Relaxed structures from a DFT study of interstitial H near the interface of amorphous Al2O3 on amorphous InGa3Zn2O8

They can include metastable forms and reference structures, such as a clean host or a free molecule. Learned potentials proposed many of the starting structures, and made any amorphous part.

A periodic cell (Al52Ga30HIn10O158Zn20, charge -1), relaxed in r2SCAN:
271
Lattice="11 0 0 0 11 0 0 0 25.3497" pbc="T T T"
Ga 8.326 3.933 0.134
O 7.803 9.349 0.177
O 0.266 9.87 0.236
In 2.537 3.897 0.367
Zn 7.108 0.167 0.517
O 5.564 7.144 0.65
Zn 3.591 0.667 0.679
Ga 9.535 9.121 0.922
Ga 5.526 5.225 0.971
Ga 3.401 7.321 0.995
O 3.663 5.445 1.134
O 5.766 3.189 1.168
O 8.9 5.371 1.177
O 1.483 7.702 1.177
In 10.941 6.177 1.263
H 8.861 1.903 1.477
O 9.129 2.834 1.512
O 0.307 0.895 1.742
O 2.921 2.286 1.661
O 3.272 10.073 1.687
Zn 0.23 2.77 1.764
Zn 1.411 9.695 1.89
O 8.945 10.594 2.082
O 6.153 0.35 2.184
O 9.824 7.794 2.299
O 0.684 4.473 2.369
Ga 6.014 2.116 2.616
O 5.997 5.527 2.788
Zn 8.24 6.393 2.764
O 3.913 7.798 2.754
O 7.22 8.027 2.984
Ga 10.238 0.309 3.232
Zn 8.898 3.662 3.342
Ga 5.607 7.315 3.345
Ga 3.848 9.855 3.416
In 7.283 10.038 3.442
Ga 2.84 2.027 3.474
O 0.375 9.796 3.596
O 7.399 2.46 3.754
O 0.931 6.717 3.832
O 4.654 2.561 3.861
Zn 4.777 4.612 3.941
Ga 10.67 8.044 3.953
O 2.866 0.337 4.09
Ga 1.254 4.821 4.101
O 10.022 1.955 4.191
O 8.748 5.281 4.283
Zn 2.766 7.144 4.315
O 5.42 9.713 4.352
O 1.756 2.965 4.57
O 3.092 5.238 4.68
O 8.759 10.739 4.825
O 2.965 8.912 5.013
Zn 1.616 10.337 5.124
Ga 8.289 1.569 5.152
O 5.187 7.204 5.162
Ga 5.41 2.45 5.61
O 5.908 4.236 5.61
O 10.011 7.998 5.635
O 0.499 4.712 5.832
Zn 10.692 2.905 5.887
O 6.612 1.108 5.952
Ga 4.631 8.844 5.964
In 7.824 5.02 6.197
Zn 4.813 5.855 6.426
O 8.72 2.885 6.455
In 2.408 3.901 6.581
Zn 10.747 6.347 6.616
In 9.151 9.616 6.67
O 0.58 10.293 6.698
O 3.979 2.422 6.756
O 4.538 10.454 6.963
O 7.1 9.18 7.147
Ga 6.325 10.834 7.322
O 0.933 2.467 7.44
O 9.198 5.741 7.507
O 1.343 7.055 7.493
O 6.34 6.002 7.643
Zn 1.534 0.617 7.731
O 3.663 5.099 7.769
O 4.242 8.046 7.758
Ga 0.867 8.754 7.798
O 8.852 0.287 8.035
Ga 4.433 1.922 8.469
In 8.046 2.25 8.471
O 10.122 8.913 8.511
O 6.134 1.186 8.629
Zn 2.919 6.731 8.708
In 6.219 7.837 8.748
Ga 3.88 9.789 8.653
O 3.148 0.721 8.903
O 2.064 9.483 8.938
Ga 5.47 4.837 8.961
Ga 0.373 2.732 9.226
O 7.139 4.012 9.167
Zn 8.787 5.144 9.271
O 9.654 3.233 9.53
O 5.501 9.706 9.612
O 0.254 0.868 9.72
O 4.521 3.291 9.683
Ga 9.599 10.903 9.741
O 1.64 3.958 9.8
Ga 9.524 7.918 9.942
O 4.877 6.324 9.951
O 7.799 7.322 9.99
Zn 1.896 0.015 10.357
O 10.097 6.244 10.383
Zn 6.318 0.234 10.534
O 8.21 0.981 10.541
O 2.188 6.938 10.656
Ga 3.093 3.352 10.825
O 9.812 9.477 11.021
In 0.797 5.418 11.148
O 3.005 9.829 11.353
O 2.461 1.769 11.542
In 9.126 2.574 11.633
Zn 7.841 6.298 11.728
Ga 4.414 6.394 11.739
Ga 2.211 8.319 11.919
O 5.334 1.038 12.033
O 0.003 3.509 11.966
O 3.522 4.693 12.042
O 8.248 4.461 12.169
O 6.076 6.885 12.415
Zn 3.672 0.22 12.507
O 10.286 1.095 12.848
Ga 1.067 1.578 12.794
Ga 9.857 9.097 12.856
O 3.508 7.486 12.998
O 8.515 7.812 12.997
O 0.651 8.336 13.025
O 0.632 5.64 13.284
Ga 6.187 1.87 13.386
O 1.962 0.094 13.509
Ga 6.745 8.231 13.521
O 8.029 2.12 13.641
O 5.992 3.681 13.677
Al 0.056 4.049 13.667
Zn 4.117 4.149 13.754
Al 7.835 4.076 13.839
O 6.584 10.026 13.767
O 1.282 2.858 14.084
Al 0.726 7.05 14.278
O 9.725 10.017 14.45
Ga 9.457 0.939 14.587
O 9.568 4.03 14.61
O 7.516 5.589 14.807
Al 3.762 7.503 14.818
O 4.224 5.705 15.025
O 5.526 1.357 15.104
O 5.79 7.611 15.091
O 3.386 9.306 15.095
Al 2.024 10.481 15.127
O 2.114 6.79 15.279
O 10.368 7.275 15.347
Al 6.495 10.843 15.293
O 3.316 3.426 15.498
Al 5.897 5.787 15.62
Al 8.803 6.489 15.719
Al 1.484 2.51 15.843
O 8.083 0.367 15.908
O 10.569 1.895 15.92
Al 2.589 5.128 15.885
Al 9.984 8.991 15.949
O 2.329 0.955 16.044
O 0.715 9.658 16.042
Al 4.824 2.693 16.15
O 8.301 8.206 16.095
O 0.897 4.279 16.152
Al 9.882 3.569 16.393
O 5.853 4.121 16.48
O 5.776 9.812 16.506
Al 6.621 8.215 16.724
Al 4.109 9.376 16.724
O 8.159 2.872 16.945
O 9.047 5.185 16.936
O 4.124 7.667 17.02
O 6.731 6.372 17.18
Al 7.378 4.42 17.35
Al 8.049 1.21 17.466
O 2.731 5.316 17.63
O 4.397 1.945 17.652
O 2.966 10.204 17.66
O 1.635 2.524 17.813
Al 1.216 9.623 17.768
Al 2.772 1.029 17.913
O 10.268 9.106 18.096
O 10.386 3.459 18.215
Al 1.255 4.35 18.202
Al 2.965 6.99 18.153
O 1.495 7.96 18.233
O 6.622 0.614 18.323
O 9.439 0.81 18.485
Al 0.009 1.8 18.535
O 0.202 5.744 18.548
O 6.93 8.546 18.453
O 0.966 0.194 18.594
Al 9.558 5.06 18.936
Al 7.335 6.844 18.918
Al 10.839 7.436 18.938
O 7.592 4.779 19.075
O 9.078 6.868 19.092
Al 5.228 1.55 19.199
Al 9.54 10.236 19.331
Al 6.466 10.066 19.373
O 3.501 0.931 19.665
O 4.817 9.352 19.656
O 3.552 6.817 19.792
O 1.931 4.261 20.024
O 6.059 2.909 20.104
O 6.053 6.451 20.089
O 8.047 10.062 20.22
O 0.53 1.879 20.263
Al 1.045 0.138 20.476
Al 6.236 4.7 20.483
O 5.829 0.465 20.624
Al 4.99 7.83 20.649
O 2.169 9.735 20.574
O 9.884 4.691 20.657
O 0.278 7.483 20.661
Al 3.84 10.453 20.658
Al 3.012 5.477 20.779
O 10.509 10.3 20.773
Al 1.372 3.05 21.2
O 4.444 4.573 21.337
Al 6.671 1.83 21.451
Al 0.137 5.817 21.519
Al 1.809 8.138 21.521
O 6.326 8.589 21.634
O 1.896 6.237 21.917
O 3.663 8.235 21.881
Al 7.7 9.559 21.884
O 8.339 2.33 21.968
O 7.268 4.859 21.998
Al 8.964 4.216 22.119
O 2.747 2.435 22.209
O 1.079 0.369 22.277
O 0.502 3.976 22.394
O 3.984 10.942 22.459
Al 4.202 3.362 22.604
Al 10.7 10.148 22.589
O 9.85 6.021 22.739
O 9.175 9.032 22.716
O 5.7 2.436 22.816
O 7.199 0.074 22.871
Al 2.545 0.824 23.025
O 0.884 8.794 23.025
O 5.051 6.378 23.339
Al 6.619 5.754 23.389
Al 8.521 1.345 23.464
Al 9.309 7.449 23.54
Al 4.252 7.889 23.476
Al 5.448 10.77 23.457
O 10.017 0.459 23.863
O 9.325 3.758 23.91
O 7.634 7.073 24.016
Al 0.092 3.936 24.071
O 5.419 9.129 24.134
O 4.089 3.441 24.371
O 2.925 7.975 24.622
O 2.167 0.549 24.687
Al 5.761 2.62 24.729
O 6.647 4.556 24.762
Al 1.097 8.354 24.776
O 5.241 0.818 24.894
O 7.588 1.942 24.877
O 0.944 5.143 25.012
O 10.302 7.676 24.988
Al 6.618 8.151 25.028
O 0.558 2.557 25.071
Al 0.435 0.71 25.209

A periodic cell (Al52Ga30HIn10O158Zn20, charge +1), relaxed in r2SCAN:
271
Lattice="11 0 0 0 11 0 0 0 25.3497" pbc="T T T"
Ga 8.36 3.845 0.244
O 7.821 9.379 0.289
O 0.264 9.892 0.282
Zn 6.957 0.175 0.398
In 2.507 3.889 0.443
Zn 3.58 0.662 0.664
O 5.611 7.18 0.761
Ga 9.586 9.062 0.849
Ga 5.541 5.222 0.972
Ga 3.428 7.323 1.003
O 5.785 3.164 1.2
O 8.956 5.398 1.225
O 3.683 5.453 1.15
O 1.496 7.712 1.184
In 10.983 6.169 1.284
O 8.994 2.746 1.623
H 8.855 0.528 1.735
O 3.011 2.266 1.666
Zn 10.94 2.837 1.709
O 3.299 10.073 1.697
O 0.384 0.956 1.798
Zn 1.442 9.681 1.893
O 6.285 0.335 2.197
O 9.06 10.685 2.193
O 0.811 4.425 2.315
O 9.834 7.857 2.309
Ga 6.075 2.096 2.625
O 6.01 5.498 2.807
Zn 8.281 6.419 2.786
O 3.906 7.8 2.782
O 7.241 8.024 3.092
Ga 10.453 0.381 3.326
Zn 8.705 3.705 3.251
Ga 5.609 7.281 3.326
Ga 3.827 9.822 3.434
Ga 2.859 1.993 3.454
In 7.251 10.024 3.534
O 0.42 9.787 3.625
O 0.913 6.681 3.805
O 7.341 2.435 3.914
O 4.68 2.514 3.866
Zn 4.783 4.563 3.929
Ga 10.691 8.046 3.963
O 2.839 0.31 4.096
Ga 1.279 4.769 4.074
O 8.712 5.248 4.311
Zn 2.754 7.117 4.32
O 10.073 1.859 4.366
O 5.385 9.753 4.393
O 1.805 2.937 4.575
O 3.108 5.216 4.665
O 8.713 10.669 4.9
O 2.949 8.88 5.04
Ga 8.327 1.517 5.22
O 5.178 7.208 5.161
Zn 1.65 10.329 5.191
Ga 5.483 2.421 5.586
O 5.906 4.23 5.625
O 10.016 7.976 5.632
O 0.533 4.689 5.818
Zn 10.665 2.942 5.965
Ga 4.617 8.828 5.984
O 6.648 1.084 6.053
In 7.801 4.989 6.228
Zn 4.797 5.851 6.411
O 8.725 2.852 6.521
In 2.443 3.843 6.539
Zn 10.755 6.318 6.609
O 4.04 2.412 6.739
In 9.136 9.565 6.709
O 0.539 10.279 6.697
O 4.526 10.434 6.982
O 7.092 9.158 7.178
O 1.371 7.042 7.433
Ga 6.303 10.799 7.394
O 0.958 2.455 7.466
O 9.216 5.684 7.494
O 6.317 6.004 7.64
O 3.644 5.077 7.742
Zn 1.471 0.567 7.805
O 4.219 8.037 7.792
Ga 0.863 8.717 7.779
O 8.866 0.244 8.095
Ga 4.437 1.92 8.461
In 8.047 2.219 8.519
O 10.123 8.796 8.459
O 6.132 1.183 8.672
Zn 2.893 6.687 8.715
Ga 3.858 9.786 8.674
In 6.19 7.82 8.77
O 3.151 0.73 8.898
O 2.021 9.543 8.89
Ga 5.46 4.829 8.95
O 7.137 4.006 9.096
Ga 0.386 2.747 9.244
Zn 8.783 5.138 9.28
O 9.665 3.227 9.551
O 5.518 9.727 9.585
O 0.263 0.875 9.717
O 4.509 3.297 9.665
O 1.629 3.973 9.828
Ga 9.592 10.952 9.812
Ga 9.516 7.906 9.937
O 4.862 6.302 9.956
O 7.792 7.309 9.968
Zn 1.928 0.051 10.384
O 10.074 6.232 10.393
Zn 6.301 0.251 10.563
O 8.206 1.026 10.566
O 2.108 6.938 10.608
Ga 3.094 3.356 10.831
O 9.807 9.484 10.985
In 0.761 5.405 11.206
O 3.035 9.801 11.297
O 2.455 1.756 11.503
In 9.164 2.612 11.688
Zn 7.862 6.319 11.742
Ga 4.454 6.372 11.764
Ga 2.211 8.301 11.882
O 5.32 1.04 12.043
O 3.543 4.685 12.042
O 0.013 3.539 12.065
O 8.209 4.469 12.137
O 6.096 6.916 12.402
Zn 3.688 0.168 12.521
O 10.291 1.054 12.802
Ga 1.067 1.557 12.771
Ga 9.871 9.126 12.848
O 3.506 7.482 12.965
O 8.521 7.853 12.958
O 0.648 8.348 12.986
O 0.678 5.661 13.305
Ga 6.191 1.877 13.392
O 1.97 0.056 13.47
Ga 6.758 8.255 13.53
O 8.037 2.12 13.616
O 5.995 3.688 13.664
Al 0.163 4.075 13.84
Zn 4.113 4.138 13.768
Al 7.834 4.104 13.826
O 6.582 10.051 13.759
O 1.376 2.793 14.039
Al 0.732 7.089 14.277
O 9.727 10.034 14.441
Ga 9.457 0.949 14.575
O 9.546 4.035 14.589
O 7.513 5.622 14.787
Al 3.769 7.521 14.8
O 4.219 5.721 15.005
O 5.529 1.374 15.103
O 5.786 7.631 15.08
O 3.405 9.323 15.077
Al 2.034 10.487 15.113
O 2.121 6.843 15.278
O 10.362 7.3 15.33
Al 6.496 10.858 15.296
O 3.323 3.447 15.51
Al 5.893 5.807 15.615
Al 8.801 6.509 15.715
Al 1.521 2.522 15.811
O 8.085 0.388 15.904
O 10.572 1.915 15.882
O 0.857 4.311 15.878
Al 2.561 5.157 15.852
O 2.341 0.959 16.031
Al 9.983 9.011 15.95
O 0.722 9.668 16.026
O 8.296 8.229 16.082
Al 4.832 2.713 16.155
Al 9.863 3.583 16.372
O 5.861 4.143 16.47
O 5.778 9.827 16.508
Al 6.623 8.232 16.727
Al 4.112 9.382 16.718
O 9.048 5.205 16.929
O 8.162 2.893 16.955
O 4.123 7.672 17.017
O 6.733 6.392 17.175
Al 7.376 4.443 17.356
Al 8.05 1.229 17.465
O 2.664 5.32 17.602
O 4.401 1.966 17.655
O 2.976 10.215 17.658
O 1.64 2.581 17.76
Al 1.221 9.642 17.755
Al 2.778 1.046 17.898
Al 2.952 6.995 18.142
O 10.272 9.135 18.087
O 10.418 3.492 18.185
O 1.491 7.98 18.234
O 6.624 0.641 18.331
Al 1.279 4.355 18.321
O 9.446 0.83 18.48
Al 0.013 1.819 18.511
O 6.929 8.567 18.455
O 0.986 0.228 18.571
O 0.216 5.755 18.583
Al 9.556 5.085 18.934
Al 7.34 6.864 18.919
Al 10.843 7.461 18.941
O 7.594 4.812 19.08
O 9.086 6.894 19.079
Al 5.229 1.587 19.207
Al 9.536 10.255 19.33
Al 6.47 10.095 19.367
O 3.495 0.963 19.662
O 4.827 9.379 19.672
O 3.555 6.816 19.777
O 6.05 2.955 20.118
O 1.963 4.258 20.062
O 6.072 6.488 20.116
O 0.55 1.909 20.235
O 8.044 10.066 20.226
Al 1.054 0.162 20.461
Al 6.248 4.739 20.518
O 5.83 0.504 20.638
O 2.179 9.753 20.584
Al 3.841 10.491 20.645
O 9.875 4.712 20.659
O 0.268 7.516 20.672
Al 4.992 7.856 20.652
Al 3.024 5.505 20.809
O 10.515 10.326 20.766
Al 1.373 3.045 21.233
O 4.455 4.628 21.398
Al 6.665 1.88 21.46
Al 0.122 5.841 21.508
Al 1.81 8.154 21.526
O 6.296 8.628 21.691
O 1.874 6.246 21.922
O 3.665 8.191 21.898
Al 7.702 9.571 21.891
O 8.343 2.348 21.981
O 7.283 4.88 22.037
Al 8.984 4.22 22.147
O 2.754 2.46 22.245
O 1.075 0.411 22.264
O 0.462 3.959 22.402
O 3.972 10.935 22.454
Al 10.71 10.179 22.584
Al 4.198 3.403 22.652
O 9.186 9.049 22.725
O 5.694 2.467 22.835
O 9.86 6.021 22.756
O 7.211 0.071 22.894
Al 2.546 0.835 23.026
O 0.901 8.83 23.039
Al 5.451 10.758 23.415
Al 8.529 1.363 23.476
Al 6.665 5.755 23.454
O 5.097 6.393 23.478
Al 9.325 7.459 23.53
Al 4.286 7.901 23.491
O 10.029 0.474 23.892
O 9.318 3.762 23.964
Al 0.085 3.96 24.086
O 7.667 7.102 24.068
O 5.442 9.149 24.186
O 4.09 3.459 24.424
O 2.955 8 24.643
O 2.155 0.545 24.687
Al 5.764 2.635 24.74
O 6.693 4.568 24.84
Al 1.133 8.369 24.773
O 5.219 0.809 24.874
O 7.554 1.929 24.859
O 0.959 5.165 25.014
O 10.327 7.689 24.982
O 0.56 2.586 25.105
Al 6.637 8.164 25.077
Al 0.448 0.747 25.236

A periodic cell (Al52Ga30HIn10O158Zn20, charge +1), relaxed in r2SCAN:
271
Lattice="11 0 0 0 11 0 0 0 25.3497" pbc="T T T"
Ga 8.416 4.373 0.191
O 7.818 9.271 0.228
O 0.291 9.914 0.305
H 8.242 2.118 0.406
In 2.466 3.87 0.438
Zn 7.048 0.008 0.608
Zn 3.594 0.655 0.68
O 5.577 7.133 0.735
Ga 5.479 5.198 0.999
Ga 3.435 7.332 1.005
Ga 9.558 9.118 0.961
O 5.74 3.139 1.189
O 3.628 5.442 1.159
O 8.966 5.729 1.225
O 1.53 7.758 1.211
In 0.045 6.254 1.344
O 8.871 3.02 1.399
O 0.244 1.016 1.734
O 2.963 2.262 1.677
Zn 10.842 2.88 1.653
O 3.289 10.088 1.724
Zn 1.436 9.71 1.925
O 8.91 10.537 2.157
O 6.099 0.282 2.252
O 0.701 4.44 2.348
O 9.89 7.874 2.384
Ga 5.956 2.059 2.627
O 5.964 5.468 2.817
O 3.924 7.804 2.777
Zn 8.373 6.502 2.936
O 7.22 8.007 3.128
Ga 10.222 0.37 3.166
Zn 8.638 3.65 3.233
Ga 5.602 7.255 3.346
Ga 3.863 9.851 3.448
Ga 2.785 2.006 3.467
In 7.271 10.018 3.531
O 0.39 9.887 3.619
O 7.284 2.398 3.841
O 0.93 6.711 3.818
O 4.608 2.542 3.881
Zn 4.743 4.57 3.957
Ga 10.754 8.125 4.004
O 2.886 0.338 4.128
Ga 1.225 4.791 4.091
O 9.947 1.931 4.198
O 8.698 5.189 4.316
Zn 2.783 7.115 4.324
O 5.404 9.722 4.435
O 1.706 2.923 4.59
O 3.057 5.188 4.682
O 8.698 10.711 4.932
O 2.922 8.9 5.026
Ga 8.272 1.541 5.192
O 5.1 7.18 5.162
Zn 1.625 10.379 5.156
Ga 5.408 2.421 5.599
O 5.89 4.214 5.641
O 10.033 8.008 5.652
Zn 10.68 2.896 5.846
O 0.486 4.699 5.829
O 6.602 1.109 6.042
Ga 4.576 8.825 5.99
In 7.795 4.954 6.246
Zn 4.787 5.838 6.438
O 8.729 2.842 6.496
In 2.395 3.869 6.561
Zn 10.735 6.332 6.626
In 9.139 9.597 6.72
O 0.552 10.297 6.697
O 3.982 2.417 6.76
O 4.501 10.434 6.995
O 7.096 9.177 7.196
O 0.924 2.451 7.442
O 1.359 7.048 7.438
Ga 6.279 10.805 7.366
O 9.186 5.714 7.5
O 6.309 6.005 7.647
Zn 1.495 0.582 7.79
O 3.621 5.08 7.76
O 4.215 8.036 7.798
Ga 0.864 8.733 7.766
O 8.882 0.261 8.102
Ga 4.43 1.922 8.473
In 8.048 2.212 8.508
O 10.128 8.818 8.468
O 6.125 1.176 8.664
Zn 2.881 6.697 8.719
Ga 3.853 9.783 8.694
In 6.193 7.827 8.772
O 3.143 0.734 8.913
O 2.019 9.535 8.9
Ga 5.461 4.83 8.962
O 7.137 4 9.073
Ga 0.372 2.743 9.223
Zn 8.783 5.136 9.282
O 9.656 3.23 9.549
O 5.504 9.716 9.609
O 0.259 0.882 9.73
O 4.514 3.299 9.675
O 1.623 3.962 9.817
Ga 9.596 10.95 9.817
Ga 9.519 7.909 9.933
O 4.871 6.303 9.965
O 7.794 7.316 9.973
Zn 1.912 0.045 10.385
O 10.077 6.233 10.389
Zn 6.304 0.244 10.559
O 8.205 1.021 10.569
O 2.11 6.934 10.611
Ga 3.088 3.356 10.829
O 9.81 9.483 10.992
In 0.762 5.401 11.2
O 3.028 9.804 11.3
O 2.461 1.757 11.51
In 9.167 2.607 11.685
Zn 7.867 6.318 11.742
Ga 4.459 6.369 11.768
Ga 2.214 8.299 11.883
O 5.327 1.038 12.043
O 3.54 4.684 12.043
O 0.017 3.538 12.06
O 8.215 4.466 12.135
O 6.101 6.908 12.411
Zn 3.688 0.175 12.513
O 10.297 1.058 12.808
Ga 1.073 1.557 12.774
Ga 9.876 9.121 12.851
O 3.512 7.482 12.965
O 8.528 7.846 12.966
O 0.654 8.346 12.99
O 0.683 5.659 13.304
Ga 6.196 1.876 13.392
O 1.976 0.059 13.475
Ga 6.765 8.253 13.53
O 8.042 2.12 13.619
O 5.999 3.687 13.663
Al 0.166 4.072 13.829
Zn 4.117 4.134 13.767
Al 7.841 4.099 13.825
O 6.594 10.049 13.761
O 1.38 2.797 14.043
Al 0.741 7.085 14.278
O 9.736 10.033 14.443
Ga 9.466 0.948 14.578
O 9.556 4.031 14.588
O 7.523 5.615 14.79
Al 3.776 7.518 14.798
O 4.227 5.718 15.004
O 5.538 1.373 15.107
O 5.794 7.629 15.082
O 3.413 9.32 15.079
Al 2.045 10.488 15.114
O 2.13 6.838 15.279
O 10.373 7.299 15.334
Al 6.506 10.857 15.296
O 3.331 3.444 15.514
Al 5.901 5.804 15.612
Al 8.81 6.509 15.713
Al 1.532 2.52 15.814
O 8.095 0.386 15.907
O 10.585 1.911 15.888
O 0.866 4.307 15.896
Al 2.57 5.154 15.856
O 2.357 0.958 16.035
Al 9.994 9.011 15.951
O 0.734 9.67 16.027
O 8.306 8.228 16.081
Al 4.84 2.71 16.16
Al 9.882 3.583 16.371
O 5.87 4.14 16.47
O 5.79 9.827 16.509
Al 6.632 8.231 16.723
Al 4.123 9.38 16.717
O 9.063 5.204 16.927
O 8.176 2.89 16.952
O 4.138 7.67 17.023
O 6.746 6.389 17.172
Al 7.39 4.441 17.345
Al 8.062 1.228 17.466
O 2.679 5.318 17.606
O 4.417 1.968 17.666
O 2.993 10.214 17.662
O 1.653 2.578 17.764
Al 1.238 9.643 17.753
Al 2.794 1.044 17.904
Al 2.965 6.992 18.143
O 10.283 9.135 18.084
O 10.428 3.491 18.188
O 1.505 7.978 18.226
O 6.638 0.64 18.339
Al 1.29 4.352 18.318
O 9.457 0.828 18.483
Al 0.026 1.817 18.51
O 6.94 8.565 18.452
O 1.002 0.228 18.57
O 0.229 5.755 18.587
Al 9.567 5.084 18.927
Al 7.35 6.863 18.912
Al 10.855 7.463 18.93
O 7.605 4.8 19.072
O 9.096 6.892 19.07
Al 5.245 1.58 19.219
Al 9.549 10.252 19.331
Al 6.485 10.092 19.364
O 3.513 0.958 19.673
O 4.848 9.377 19.686
O 3.565 6.811 19.78
O 6.07 2.941 20.144
O 1.97 4.252 20.065
O 6.078 6.474 20.1
O 0.558 1.907 20.235
O 8.057 10.06 20.229
Al 1.077 0.163 20.456
Al 6.266 4.727 20.495
O 2.2 9.754 20.581
O 5.846 0.502 20.653
O 9.876 4.73 20.657
O 0.284 7.533 20.659
Al 5.004 7.844 20.65
Al 3.864 10.488 20.666
Al 3.033 5.496 20.807
O 10.534 10.328 20.761
Al 1.373 3.044 21.238
O 4.469 4.615 21.394
Al 6.677 1.871 21.49
Al 0.125 5.871 21.494
Al 1.824 8.159 21.522
O 6.322 8.579 21.691
O 1.88 6.243 21.914
O 3.673 8.201 21.89
Al 7.711 9.539 21.885
O 8.357 2.327 22.047
O 7.291 4.862 22.018
Al 9.005 4.239 22.15
O 2.766 2.465 22.244
O 1.107 0.406 22.256
O 0.435 3.946 22.4
O 4.002 10.943 22.483
Al 10.739 10.162 22.571
Al 4.212 3.399 22.654
O 9.197 9.045 22.718
O 9.889 6.061 22.753
O 7.214 0.046 22.899
O 5.731 2.474 22.891
Al 2.562 0.84 23.034
O 0.918 8.83 23.038
Al 6.631 5.746 23.402
O 5.07 6.384 23.447
Al 8.553 1.235 23.453
Al 4.263 7.896 23.489
Al 5.465 10.742 23.477
Al 9.342 7.478 23.568
O 10.073 0.437 23.862
O 9.295 3.877 23.982
O 7.671 7.039 24.045
Al 0.079 3.998 24.084
O 5.435 9.116 24.186
O 4.069 3.456 24.425
O 2.943 7.998 24.643
O 2.168 0.578 24.697
Al 5.699 2.617 24.782
O 6.666 4.576 24.832
Al 1.121 8.406 24.793
O 5.265 0.804 24.918
O 7.689 1.704 24.984
O 0.936 5.183 25.046
O 10.341 7.734 25.013
O 0.545 2.604 25.07
Al 6.624 8.093 25.051
Al 0.444 0.75 25.233
